Relaxed structures from a DFT study of an adlayer of SiH3 on Si-terminated NbSi2(10-12)

They can include metastable forms and reference structures, such as a clean host or a free molecule. Learned potentials proposed many of the starting structures, and made any amorphous part.

A slab (H3Nb27Si61), relaxed in rev-vdW-DF2 with the first 45 atoms held:
91
Lattice="14.3393 0 0 -4.658 10.7008 0 0 0 25" pbc="T T F"
Si 10.837 1.617 6
Si 6.56 2.243 6.037
Si -0.275 5.184 6
Si 9.787 5.81 6.037
Si 2.952 8.751 6
Si -1.325 9.377 6.037
Si 13.782 0.504 6.487
Si 2.67 4.071 6.487
Si 5.897 7.638 6.487
Nb 8.364 0.541 6.881
Si 4.105 1.081 6.863
Nb 11.592 4.108 6.881
Si 7.332 4.648 6.863
Nb 0.479 7.674 6.881
Si 10.559 8.215 6.863
Nb 0.284 2.986 7.313
Nb 3.511 6.553 7.313
Nb 6.738 10.12 7.313
Nb 1.702 0.082 7.744
Nb 4.929 3.648 7.744
Nb 8.156 7.215 7.744
Si 9.119 3.031 7.763
Si -1.993 6.598 7.763
Si 1.234 10.165 7.763
Si 12.238 1.901 8.138
Si 1.126 5.468 8.138
Si 4.353 9.035 8.138
Si 6.803 2.023 8.588
Si 2.526 2.649 8.626
Si 10.03 5.59 8.588
Si 5.753 6.216 8.626
Si -1.082 9.157 8.588
Si 8.981 9.783 8.626
Si 9.748 0.911 9.076
Si -1.364 4.478 9.076
Si 1.863 8.045 9.076
Nb 4.331 0.947 9.47
Si 0.071 1.487 9.451
Nb 7.558 4.514 9.47
Si 3.298 5.054 9.451
Nb 10.785 8.081 9.47
Si 6.525 8.621 9.451
Nb 10.589 3.393 9.901
Nb -0.523 6.96 9.901
Nb 2.704 10.526 9.901
Nb 12.007 0.497 10.316
Si 5.073 3.418 10.312
Nb 0.89 4.059 10.313
Si 8.32 7.007 10.342
Nb 4.121 7.635 10.31
Si -2.802 10.562 10.326
Si 8.217 2.297 10.708
Si 0.335 9.442 10.704
Si 11.443 5.872 10.758
Si 12.836 3.067 11.167
Si 5.946 5.995 11.209
Si 1.729 6.631 11.166
Si 4.949 10.2 11.186
Si 2.723 2.428 11.253
Si 9.164 9.531 11.251
Si 8.951 4.879 11.633
Si 5.704 1.329 11.711
Si -2.16 8.458 11.692
Nb 0.296 1.383 12.041
Nb 3.541 4.945 12.033
Nb 6.751 8.516 12.044
Si 10.465 1.897 12.231
Si -0.629 5.449 12.189
Si 2.581 9.033 12.21
Nb 3.361 0.203 12.412
Nb 6.565 3.787 12.38
Nb 9.817 7.309 12.566
Nb 7.96 0.88 12.868
Si 1.166 3.811 12.948
Nb 0.105 8.022 12.854
Si 12.244 0.203 12.961
Nb 11.184 4.477 12.973
Si 4.367 7.354 12.952
Si 4.19 2.639 13.208
Si 7.394 6.214 13.199
Si -3.671 9.822 13.16
Si 12.805 2.562 13.557
Si 8.824 3.286 13.56
Si 1.743 6.195 13.569
Si -2.07 6.893 13.586
Si 4.885 9.711 13.585
Si 1.04 10.431 13.606
H 9.839 7.285 14.508
Si 9.486 5.625 14.584
H 11.066 5.035 14.827
H 9.142 5.647 16.037

A slab (H3Nb27Si61), relaxed in rev-vdW-DF2 with the first 45 atoms held:
91
Lattice="14.3393 0 0 -4.658 10.7008 0 0 0 25" pbc="T T F"
Si 10.837 1.617 6
Si 6.56 2.243 6.037
Si -0.275 5.184 6
Si 9.787 5.81 6.037
Si 2.952 8.751 6
Si -1.325 9.377 6.037
Si 13.782 0.504 6.487
Si 2.67 4.071 6.487
Si 5.897 7.638 6.487
Nb 8.364 0.541 6.881
Si 4.105 1.081 6.863
Nb 11.592 4.108 6.881
Si 7.332 4.648 6.863
Nb 0.479 7.674 6.881
Si 10.559 8.215 6.863
Nb 0.284 2.986 7.313
Nb 3.511 6.553 7.313
Nb 6.738 10.12 7.313
Nb 1.702 0.082 7.744
Nb 4.929 3.648 7.744
Nb 8.156 7.215 7.744
Si 9.119 3.031 7.763
Si -1.993 6.598 7.763
Si 1.234 10.165 7.763
Si 12.238 1.901 8.138
Si 1.126 5.468 8.138
Si 4.353 9.035 8.138
Si 6.803 2.023 8.588
Si 2.526 2.649 8.626
Si 10.03 5.59 8.588
Si 5.753 6.216 8.626
Si -1.082 9.157 8.588
Si 8.981 9.783 8.626
Si 9.748 0.911 9.076
Si -1.364 4.478 9.076
Si 1.863 8.045 9.076
Nb 4.331 0.947 9.47
Si 0.071 1.487 9.451
Nb 7.558 4.514 9.47
Si 3.298 5.054 9.451
Nb 10.785 8.081 9.47
Si 6.525 8.621 9.451
Nb 10.589 3.393 9.901
Nb -0.523 6.96 9.901
Nb 2.704 10.526 9.901
Nb 12.003 0.495 10.307
Si 5.096 3.437 10.316
Nb 0.9 4.053 10.308
Si 8.311 6.992 10.32
Nb 4.12 7.624 10.306
Si -2.795 10.561 10.338
Si 8.22 2.303 10.709
Si 11.448 5.87 10.709
Si 0.332 9.442 10.718
Si 12.829 3.075 11.185
Si 1.716 6.638 11.178
Si 9.171 9.553 11.214
Si 4.95 10.203 11.174
Si 2.726 2.415 11.305
Si 5.953 5.998 11.252
Si 8.942 4.899 11.706
Si -2.18 8.462 11.714
Si 5.677 1.322 11.762
Nb 0.29 1.381 12.031
Nb 3.527 4.969 12.022
Nb 6.763 8.517 12.032
Si 10.465 1.899 12.209
Si -0.655 5.462 12.208
Si 2.6 9.015 12.185
Nb 6.604 3.772 12.395
Nb 9.81 7.337 12.406
Nb 3.345 0.178 12.479
Si 12.261 0.226 12.944
Nb 7.965 0.886 12.863
Si 1.144 3.791 12.943
Nb 11.194 4.456 12.866
Si 4.392 7.356 12.949
Nb 0.083 8.006 12.865
Si 4.244 2.763 13.233
Si 7.423 6.202 13.205
Si -3.767 9.766 13.192
Si 12.781 2.583 13.581
Si 8.922 3.291 13.591
Si 1.706 6.17 13.576
Si -2.189 6.857 13.601
Si 4.934 9.74 13.569
Si 1.107 10.342 13.593
H 2.878 0.12 14.461
Si 3.421 1.504 15.013
H 2.19 2.066 15.648
H 4.436 1.121 16.036

A slab (H3Nb27Si61), relaxed in rev-vdW-DF2 with the first 45 atoms held:
91
Lattice="14.3393 0 0 -4.658 10.7008 0 0 0 25" pbc="T T F"
Si 10.837 1.617 6
Si 6.56 2.243 6.037
Si -0.275 5.184 6
Si 9.787 5.81 6.037
Si 2.952 8.751 6
Si -1.325 9.377 6.037
Si 13.782 0.504 6.487
Si 2.67 4.071 6.487
Si 5.897 7.638 6.487
Nb 8.364 0.541 6.881
Si 4.105 1.081 6.863
Nb 11.592 4.108 6.881
Si 7.332 4.648 6.863
Nb 0.479 7.674 6.881
Si 10.559 8.215 6.863
Nb 0.284 2.986 7.313
Nb 3.511 6.553 7.313
Nb 6.738 10.12 7.313
Nb 1.702 0.082 7.744
Nb 4.929 3.648 7.744
Nb 8.156 7.215 7.744
Si 9.119 3.031 7.763
Si -1.993 6.598 7.763
Si 1.234 10.165 7.763
Si 12.238 1.901 8.138
Si 1.126 5.468 8.138
Si 4.353 9.035 8.138
Si 6.803 2.023 8.588
Si 2.526 2.649 8.626
Si 10.03 5.59 8.588
Si 5.753 6.216 8.626
Si -1.082 9.157 8.588
Si 8.981 9.783 8.626
Si 9.748 0.911 9.076
Si -1.364 4.478 9.076
Si 1.863 8.045 9.076
Nb 4.331 0.947 9.47
Si 0.071 1.487 9.451
Nb 7.558 4.514 9.47
Si 3.298 5.054 9.451
Nb 10.785 8.081 9.47
Si 6.525 8.621 9.451
Nb 10.589 3.393 9.901
Nb -0.523 6.96 9.901
Nb 2.704 10.526 9.901
Nb 12.009 0.49 10.31
Si 5.08 3.425 10.326
Nb 0.894 4.059 10.305
Si 8.334 6.996 10.314
Nb 4.118 7.631 10.302
Si -2.801 10.558 10.32
Si 8.219 2.296 10.744
Si 11.447 5.877 10.707
Si 0.323 9.438 10.704
Si 2.728 2.433 11.232
Si 12.842 3.061 11.165
Si 5.948 5.999 11.201
Si 1.724 6.625 11.174
Si 4.956 10.194 11.152
Si 9.184 9.563 11.253
Si 5.711 1.35 11.679
Si -2.185 8.469 11.713
Si 8.918 4.863 11.755
Nb 0.314 1.376 12.04
Nb 3.533 4.944 12.028
Nb 6.754 8.528 12.035
Si 10.46 1.893 12.174
Si -0.639 5.456 12.2
Si 2.606 8.984 12.195
Nb 3.356 0.221 12.414
Nb 9.821 7.333 12.417
Nb 6.539 3.817 12.504
Nb 11.217 4.462 12.849
Nb 0.074 7.986 12.849
Si 12.268 0.251 12.949
Nb 7.959 0.849 12.912
Si 1.169 3.777 12.945
Si 4.396 7.332 12.931
Si 7.436 6.308 13.124
Si 4.161 2.641 13.239
Si -3.709 9.771 13.223
Si 4.975 9.747 13.543
Si 0.998 10.316 13.475
Si 12.848 2.624 13.562
Si 1.666 6.133 13.574
Si -2.184 6.851 13.587
Si 9.095 3.283 13.707
H 6.653 5.193 14.017
H 7.223 1.036 14.7
Si 7.1 2.659 14.711
H 6.977 2.811 16.191

A slab (H3Nb27Si61), relaxed in rev-vdW-DF2 with the first 45 atoms held:
91
Lattice="14.3393 0 0 -4.658 10.7008 0 0 0 25" pbc="T T F"
Si 10.837 1.617 6
Si 6.56 2.243 6.037
Si -0.275 5.184 6
Si 9.787 5.81 6.037
Si 2.952 8.751 6
Si -1.325 9.377 6.037
Si 13.782 0.504 6.487
Si 2.67 4.071 6.487
Si 5.897 7.638 6.487
Nb 8.364 0.541 6.881
Si 4.105 1.081 6.863
Nb 11.592 4.108 6.881
Si 7.332 4.648 6.863
Nb 0.479 7.674 6.881
Si 10.559 8.215 6.863
Nb 0.284 2.986 7.313
Nb 3.511 6.553 7.313
Nb 6.738 10.12 7.313
Nb 1.702 0.082 7.744
Nb 4.929 3.648 7.744
Nb 8.156 7.215 7.744
Si 9.119 3.031 7.763
Si -1.993 6.598 7.763
Si 1.234 10.165 7.763
Si 12.238 1.901 8.138
Si 1.126 5.468 8.138
Si 4.353 9.035 8.138
Si 6.803 2.023 8.588
Si 2.526 2.649 8.626
Si 10.03 5.59 8.588
Si 5.753 6.216 8.626
Si -1.082 9.157 8.588
Si 8.981 9.783 8.626
Si 9.748 0.911 9.076
Si -1.364 4.478 9.076
Si 1.863 8.045 9.076
Nb 4.331 0.947 9.47
Si 0.071 1.487 9.451
Nb 7.558 4.514 9.47
Si 3.298 5.054 9.451
Nb 10.785 8.081 9.47
Si 6.525 8.621 9.451
Nb 10.589 3.393 9.901
Nb -0.523 6.96 9.901
Nb 2.704 10.526 9.901
Nb 12.004 0.486 10.302
Si 5.078 3.436 10.348
Nb 0.889 4.056 10.306
Si 8.328 6.998 10.316
Nb 4.13 7.621 10.346
Si -2.808 10.556 10.317
Si 8.226 2.304 10.719
Si 11.443 5.869 10.709
Si 0.341 9.429 10.706
Si 2.698 2.414 11.235
Si 12.829 3.053 11.17
Si 6.026 6.011 11.177
Si 1.735 6.636 11.201
Si 4.936 10.206 11.189
Si 9.192 9.566 11.251
Si 5.737 1.301 11.682
Si 8.91 4.878 11.747
Si -2.18 8.453 11.704
Nb 0.299 1.373 12.038
Nb 6.775 8.551 12.014
Si 10.465 1.897 12.206
Nb 3.546 4.933 12.184
Si -0.666 5.47 12.19
Si 2.568 9.021 12.228
Nb 3.357 0.179 12.391
Nb 9.819 7.332 12.408
Nb 6.543 3.786 12.481
Si 12.26 0.248 12.937
Nb 7.974 0.883 12.873
Si 1.099 3.786 12.941
Nb 11.184 4.45 12.862
Nb 0.07 8.014 12.867
Si 4.453 7.485 12.973
Si 4.162 2.509 13.181
Si 7.422 6.323 13.207
Si -3.688 9.757 13.214
Si 12.821 2.618 13.569
Si 8.944 3.26 13.616
Si 1.59 6.117 13.604
Si -2.2 6.852 13.598
Si 5.003 9.812 13.611
Si 1.04 10.413 13.603
H 3.729 4.736 14.064
Si 5.314 5.391 14.144
H 5.967 3.815 14.329
H 5.181 5.64 15.612

A slab (H3Nb27Si61), relaxed in rev-vdW-DF2 with the first 45 atoms held:
91
Lattice="14.3393 0 0 -4.658 10.7008 0 0 0 25" pbc="T T F"
Si 10.837 1.617 6
Si 6.56 2.243 6.037
Si -0.275 5.184 6
Si 9.787 5.81 6.037
Si 2.952 8.751 6
Si -1.325 9.377 6.037
Si 13.782 0.504 6.487
Si 2.67 4.071 6.487
Si 5.897 7.638 6.487
Nb 8.364 0.541 6.881
Si 4.105 1.081 6.863
Nb 11.592 4.108 6.881
Si 7.332 4.648 6.863
Nb 0.479 7.674 6.881
Si 10.559 8.215 6.863
Nb 0.284 2.986 7.313
Nb 3.511 6.553 7.313
Nb 6.738 10.12 7.313
Nb 1.702 0.082 7.744
Nb 4.929 3.648 7.744
Nb 8.156 7.215 7.744
Si 9.119 3.031 7.763
Si -1.993 6.598 7.763
Si 1.234 10.165 7.763
Si 12.238 1.901 8.138
Si 1.126 5.468 8.138
Si 4.353 9.035 8.138
Si 6.803 2.023 8.588
Si 2.526 2.649 8.626
Si 10.03 5.59 8.588
Si 5.753 6.216 8.626
Si -1.082 9.157 8.588
Si 8.981 9.783 8.626
Si 9.748 0.911 9.076
Si -1.364 4.478 9.076
Si 1.863 8.045 9.076
Nb 4.331 0.947 9.47
Si 0.071 1.487 9.451
Nb 7.558 4.514 9.47
Si 3.298 5.054 9.451
Nb 10.785 8.081 9.47
Si 6.525 8.621 9.451
Nb 10.589 3.393 9.901
Nb -0.523 6.96 9.901
Nb 2.704 10.526 9.901
Nb 12.007 0.491 10.314
Si 5.078 3.421 10.319
Nb 0.893 4.059 10.308
Si 8.317 6.994 10.346
Nb 4.11 7.627 10.304
Si -2.798 10.556 10.326
Si 8.22 2.303 10.709
Si 11.444 5.866 10.718
Si 0.342 9.435 10.708
Si 12.824 3.068 11.186
Si 5.944 5.986 11.204
Si 1.723 6.631 11.18
Si 9.203 9.565 11.199
Si 4.954 10.197 11.183
Si 2.722 2.425 11.255
Si 5.717 1.321 11.702
Si 8.941 4.893 11.717
Si -2.157 8.418 11.694
Nb 0.294 1.389 12.036
Nb 3.531 4.944 12.035
Nb 6.79 8.519 12.081
Si 10.441 1.911 12.218
Si -0.648 5.458 12.213
Si 2.583 9.029 12.204
Nb 3.381 0.198 12.403
Nb 6.576 3.758 12.403
Nb 9.772 7.364 12.497
Si 12.219 0.327 12.928
Nb 7.967 0.879 12.863
Si 1.153 3.798 12.944
Nb 11.192 4.453 12.873
Si 4.408 7.332 12.936
Nb 0.083 8.012 12.867
Si -3.591 9.838 13.112
Si 4.204 2.629 13.203
Si 7.325 6.132 13.19
Si 12.844 2.645 13.601
Si 8.919 3.284 13.611
Si 1.694 6.162 13.575
Si -2.176 6.852 13.609
Si 4.871 9.694 13.587
Si 1.046 10.415 13.598
H 9.382 7.431 14.436
Si 8.273 8.632 14.36
H 8.967 9.822 14.998
H 7.424 8.114 15.487

A slab (H12Nb27Si64), relaxed in rev-vdW-DF2 with the first 45 atoms held:
103
Lattice="14.3393 0 0 -4.658 10.7008 0 0 0 25" pbc="T T F"
Si 10.837 1.617 6
Si 6.56 2.243 6.037
Si -0.275 5.184 6
Si 9.787 5.81 6.037
Si 2.952 8.751 6
Si -1.325 9.377 6.037
Si 13.782 0.504 6.487
Si 2.67 4.071 6.487
Si 5.897 7.638 6.487
Nb 8.364 0.541 6.881
Si 4.105 1.081 6.863
Nb 11.592 4.108 6.881
Si 7.332 4.648 6.863
Nb 0.479 7.674 6.881
Si 10.559 8.215 6.863
Nb 0.284 2.986 7.313
Nb 3.511 6.553 7.313
Nb 6.738 10.12 7.313
Nb 1.702 0.082 7.744
Nb 4.929 3.648 7.744
Nb 8.156 7.215 7.744
Si 9.119 3.031 7.763
Si -1.993 6.598 7.763
Si 1.234 10.165 7.763
Si 12.238 1.901 8.138
Si 1.126 5.468 8.138
Si 4.353 9.035 8.138
Si 6.803 2.023 8.588
Si 2.526 2.649 8.626
Si 10.03 5.59 8.588
Si 5.753 6.216 8.626
Si -1.082 9.157 8.588
Si 8.981 9.783 8.626
Si 9.748 0.911 9.076
Si -1.364 4.478 9.076
Si 1.863 8.045 9.076
Nb 4.331 0.947 9.47
Si 0.071 1.487 9.451
Nb 7.558 4.514 9.47
Si 3.298 5.054 9.451
Nb 10.785 8.081 9.47
Si 6.525 8.621 9.451
Nb 10.589 3.393 9.901
Nb -0.523 6.96 9.901
Nb 2.704 10.526 9.901
Nb 12.009 0.483 10.3
Si 5.097 3.434 10.326
Nb 0.894 4.05 10.294
Si 8.326 7.004 10.332
Nb 4.121 7.619 10.295
Si -2.783 10.572 10.326
Si 8.211 2.288 10.705
Si 11.437 5.873 10.725
Si 0.321 9.438 10.709
Si 12.828 3.069 11.152
Si 1.712 6.639 11.167
Si 4.94 10.208 11.177
Si 2.722 2.412 11.273
Si 5.955 5.985 11.268
Si 9.175 9.549 11.286
Si -2.192 8.463 11.726
Si 5.683 1.315 11.751
Si 8.945 4.881 11.782
Nb 0.295 1.392 12.016
Nb 3.517 4.968 12.01
Nb 6.742 8.536 12.013
Si 10.445 1.899 12.195
Si -0.635 5.442 12.174
Si 2.578 9.004 12.171
Nb 3.355 0.175 12.467
Nb 6.569 3.751 12.468
Nb 9.806 7.317 12.474
Nb 7.957 0.844 12.842
Si 12.218 0.217 12.94
Si 1.15 3.796 12.923
Nb 11.25 4.444 12.895
Si 4.357 7.344 12.928
Nb 0.08 7.996 12.855
Si 4.202 2.75 13.204
Si 7.404 6.327 13.233
Si -3.67 9.879 13.217
Si 12.862 2.563 13.524
Si 8.879 3.162 13.623
Si 1.7 6.16 13.568
Si -2.119 6.83 13.572
Si 4.878 9.673 13.572
Si 1.094 10.337 13.59
H 2.913 0.11 14.432
H 6.089 3.653 14.4
H 9.369 7.216 14.431
H 11.376 4.793 14.857
Si 3.387 1.531 14.99
Si 6.41 5.13 14.956
Si 9.838 8.646 14.991
Si 10.107 4.004 15.417
H 5.059 5.568 15.421
H 2.115 2.021 15.606
H 8.561 9.124 15.608
H 4.392 1.173 16.034
H -3.505 8.287 16.045
H 7.259 4.798 16.134
H 10.681 2.931 16.275
H 9.512 5.084 16.253

A slab (H12Nb27Si64), relaxed in rev-vdW-DF2 with the first 45 atoms held:
103
Lattice="14.3393 0 0 -4.658 10.7008 0 0 0 25" pbc="T T F"
Si 10.837 1.617 6
Si 6.56 2.243 6.037
Si -0.275 5.184 6
Si 9.787 5.81 6.037
Si 2.952 8.751 6
Si -1.325 9.377 6.037
Si 13.782 0.504 6.487
Si 2.67 4.071 6.487
Si 5.897 7.638 6.487
Nb 8.364 0.541 6.881
Si 4.105 1.081 6.863
Nb 11.592 4.108 6.881
Si 7.332 4.648 6.863
Nb 0.479 7.674 6.881
Si 10.559 8.215 6.863
Nb 0.284 2.986 7.313
Nb 3.511 6.553 7.313
Nb 6.738 10.12 7.313
Nb 1.702 0.082 7.744
Nb 4.929 3.648 7.744
Nb 8.156 7.215 7.744
Si 9.119 3.031 7.763
Si -1.993 6.598 7.763
Si 1.234 10.165 7.763
Si 12.238 1.901 8.138
Si 1.126 5.468 8.138
Si 4.353 9.035 8.138
Si 6.803 2.023 8.588
Si 2.526 2.649 8.626
Si 10.03 5.59 8.588
Si 5.753 6.216 8.626
Si -1.082 9.157 8.588
Si 8.981 9.783 8.626
Si 9.748 0.911 9.076
Si -1.364 4.478 9.076
Si 1.863 8.045 9.076
Nb 4.331 0.947 9.47
Si 0.071 1.487 9.451
Nb 7.558 4.514 9.47
Si 3.298 5.054 9.451
Nb 10.785 8.081 9.47
Si 6.525 8.621 9.451
Nb 10.589 3.393 9.901
Nb -0.523 6.96 9.901
Nb 2.704 10.526 9.901
Nb 12.005 0.479 10.3
Si 5.106 3.434 10.327
Nb 0.898 4.052 10.335
Si 8.327 7.002 10.321
Nb 4.124 7.614 10.3
Si -2.804 10.575 10.33
Si 8.206 2.304 10.731
Si 11.439 5.862 10.705
Si 0.332 9.418 10.7
Si 2.801 2.452 11.151
Si 12.844 3.065 11.18
Si 1.706 6.638 11.186
Si 4.931 10.193 11.157
Si 5.955 5.982 11.278
Si 9.15 9.536 11.282
Si 8.911 4.883 11.724
Si -2.179 8.42 11.725
Si 5.721 1.3 11.764
Nb 3.536 4.988 12.002
Nb 6.73 8.52 12.02
Nb 0.325 1.389 12.181
Si 10.454 1.882 12.157
Si -0.66 5.429 12.177
Si 2.545 9.043 12.215
Nb 9.812 7.29 12.444
Nb 3.303 0.225 12.456
Nb 6.569 3.75 12.479
Nb 0.077 7.982 12.834
Si 12.21 0.212 12.937
Nb 7.999 0.885 12.912
Nb 11.178 4.425 12.854
Si 4.329 7.375 12.937
Si 1.207 3.905 12.961
Si 4.145 2.763 13.178
Si 7.446 6.311 13.211
Si -3.67 9.761 13.175
Si 4.961 9.716 13.539
Si 12.714 2.547 13.588
Si 8.984 3.263 13.581
Si 1.719 6.184 13.614
Si -2.121 6.757 13.597
Si 0.925 10.316 13.62
H 0.495 1.198 14.048
Si 2.109 1.842 14.143
H 2.783 0.259 14.311
H 6.148 3.662 14.449
H 9.383 7.2 14.42
H 7.993 1.303 14.892
Si 6.618 5.089 14.993
Si 9.873 8.606 14.998
Si 6.695 0.556 15.421
H 1.943 2.023 15.621
H 5.352 5.589 15.615
H 8.611 9.116 15.618
H 7.622 4.738 16.043
H -3.462 8.221 16.033
H 5.967 1.658 16.119
H 2.57 10.266 16.398

A slab (H12Nb27Si64), relaxed in rev-vdW-DF2 with the first 45 atoms held:
103
Lattice="14.3393 0 0 -4.658 10.7008 0 0 0 25" pbc="T T F"
Si 10.837 1.617 6
Si 6.56 2.243 6.037
Si -0.275 5.184 6
Si 9.787 5.81 6.037
Si 2.952 8.751 6
Si -1.325 9.377 6.037
Si 13.782 0.504 6.487
Si 2.67 4.071 6.487
Si 5.897 7.638 6.487
Nb 8.364 0.541 6.881
Si 4.105 1.081 6.863
Nb 11.592 4.108 6.881
Si 7.332 4.648 6.863
Nb 0.479 7.674 6.881
Si 10.559 8.215 6.863
Nb 0.284 2.986 7.313
Nb 3.511 6.553 7.313
Nb 6.738 10.12 7.313
Nb 1.702 0.082 7.744
Nb 4.929 3.648 7.744
Nb 8.156 7.215 7.744
Si 9.119 3.031 7.763
Si -1.993 6.598 7.763
Si 1.234 10.165 7.763
Si 12.238 1.901 8.138
Si 1.126 5.468 8.138
Si 4.353 9.035 8.138
Si 6.803 2.023 8.588
Si 2.526 2.649 8.626
Si 10.03 5.59 8.588
Si 5.753 6.216 8.626
Si -1.082 9.157 8.588
Si 8.981 9.783 8.626
Si 9.748 0.911 9.076
Si -1.364 4.478 9.076
Si 1.863 8.045 9.076
Nb 4.331 0.947 9.47
Si 0.071 1.487 9.451
Nb 7.558 4.514 9.47
Si 3.298 5.054 9.451
Nb 10.785 8.081 9.47
Si 6.525 8.621 9.451
Nb 10.589 3.393 9.901
Nb -0.523 6.96 9.901
Nb 2.704 10.526 9.901
Nb 12.003 0.485 10.299
Si 5.098 3.437 10.326
Nb 0.894 4.05 10.296
Si 8.327 7.01 10.327
Nb 4.123 7.623 10.309
Si -2.789 10.567 10.33
Si 8.214 2.306 10.713
Si 11.438 5.87 10.711
Si 0.321 9.439 10.714
Si 12.825 3.073 11.167
Si 1.715 6.637 11.171
Si 4.951 10.251 11.196
Si 2.72 2.409 11.273
Si 5.965 5.976 11.253
Si 9.182 9.546 11.275
Si 5.685 1.33 11.746
Si 8.922 4.907 11.716
Si -2.197 8.452 11.752
Nb 0.285 1.4 12.015
Nb 3.508 4.954 12.015
Nb 6.746 8.534 12.01
Si 10.476 1.878 12.188
Si -0.64 5.439 12.17
Si 2.606 8.984 12.186
Nb 3.348 0.179 12.469
Nb 6.581 3.756 12.461
Nb 9.81 7.31 12.471
Si 12.268 0.215 12.932
Nb 7.963 0.889 12.899
Si 1.135 3.771 12.935
Nb 11.195 4.435 12.863
Si 4.401 7.242 12.938
Nb 0.086 7.991 12.862
Si 4.208 2.754 13.213
Si 7.431 6.326 13.218
Si -3.684 9.891 13.219
Si 4.832 9.494 13.524
Si 1.069 10.329 13.534
Si 12.821 2.598 13.567
Si 8.974 3.281 13.552
Si 1.654 6.113 13.568
Si -2.127 6.773 13.59
H 2.889 0.119 14.435
H 6.134 3.663 14.418
H 9.36 7.238 14.433
H 8.111 1.187 14.9
Si 3.407 1.52 14.996
Si 6.621 5.08 14.989
Si 9.839 8.656 14.995
Si 9.04 0.02 15.424
H 2.161 2.034 15.644
H 5.352 5.557 15.626
H 8.568 9.14 15.619
H 10.212 0.719 16.025
H 4.424 1.136 16.022
H 7.625 4.702 16.029
H -3.495 8.296 16.038
H 3.532 10.066 16.457

A slab (H12Nb27Si64), relaxed in rev-vdW-DF2 with the first 45 atoms held:
103
Lattice="14.3393 0 0 -4.658 10.7008 0 0 0 25" pbc="T T F"
Si 10.837 1.617 6
Si 6.56 2.243 6.037
Si -0.275 5.184 6
Si 9.787 5.81 6.037
Si 2.952 8.751 6
Si -1.325 9.377 6.037
Si 13.782 0.504 6.487
Si 2.67 4.071 6.487
Si 5.897 7.638 6.487
Nb 8.364 0.541 6.881
Si 4.105 1.081 6.863
Nb 11.592 4.108 6.881
Si 7.332 4.648 6.863
Nb 0.479 7.674 6.881
Si 10.559 8.215 6.863
Nb 0.284 2.986 7.313
Nb 3.511 6.553 7.313
Nb 6.738 10.12 7.313
Nb 1.702 0.082 7.744
Nb 4.929 3.648 7.744
Nb 8.156 7.215 7.744
Si 9.119 3.031 7.763
Si -1.993 6.598 7.763
Si 1.234 10.165 7.763
Si 12.238 1.901 8.138
Si 1.126 5.468 8.138
Si 4.353 9.035 8.138
Si 6.803 2.023 8.588
Si 2.526 2.649 8.626
Si 10.03 5.59 8.588
Si 5.753 6.216 8.626
Si -1.082 9.157 8.588
Si 8.981 9.783 8.626
Si 9.748 0.911 9.076
Si -1.364 4.478 9.076
Si 1.863 8.045 9.076
Nb 4.331 0.947 9.47
Si 0.071 1.487 9.451
Nb 7.558 4.514 9.47
Si 3.298 5.054 9.451
Nb 10.785 8.081 9.47
Si 6.525 8.621 9.451
Nb 10.589 3.393 9.901
Nb -0.523 6.96 9.901
Nb 2.704 10.526 9.901
Nb 12.007 0.484 10.301
Si 5.105 3.441 10.329
Nb 0.895 4.048 10.298
Si 8.332 7.016 10.324
Nb 4.123 7.616 10.292
Si -2.786 10.569 10.326
Si 8.212 2.283 10.72
Si 11.451 5.875 10.712
Si 0.32 9.442 10.712
Si 12.828 3.068 11.165
Si 1.714 6.629 11.166
Si 4.939 10.217 11.172
Si 2.727 2.416 11.275
Si 5.951 5.976 11.262
Si 9.181 9.554 11.285
Si 5.697 1.338 11.748
Si 8.943 4.923 11.711
Si -2.197 8.455 11.747
Nb 0.291 1.4 12.016
Nb 3.518 4.963 12.014
Nb 6.746 8.536 12.014
Si 10.454 1.901 12.157
Si -0.638 5.435 12.174
Si 2.605 8.97 12.158
Nb 3.351 0.185 12.466
Nb 6.599 3.756 12.471
Nb 9.816 7.32 12.468
Nb 11.207 4.444 12.843
Si 12.239 0.241 12.937
Nb 7.97 0.843 12.935
Si 1.146 3.774 12.938
Si 4.369 7.317 12.927
Nb 0.083 7.978 12.852
Si 4.218 2.764 13.214
Si 7.439 6.323 13.189
Si -3.672 9.89 13.221
Si 4.938 9.653 13.538
Si 1.061 10.281 13.5
Si 12.837 2.601 13.565
Si 9.006 3.249 13.626
Si 1.679 6.128 13.566
Si -2.125 6.782 13.588
H 2.897 0.113 14.43
H 6.194 3.665 14.436
H 9.345 7.252 14.424
H 7.579 0.777 14.89
Si 3.435 1.51 14.993
Si 6.568 5.139 14.961
Si 9.832 8.664 14.996
Si 8.646 1.854 15.445
H 5.265 5.589 15.539
H 8.561 9.157 15.611
H 2.201 2.022 15.665
H 4.462 1.11 16.003
H 7.557 4.881 16.048
H -3.514 8.289 16.045
H 9.761 1.171 16.164
H 7.736 2.499 16.436
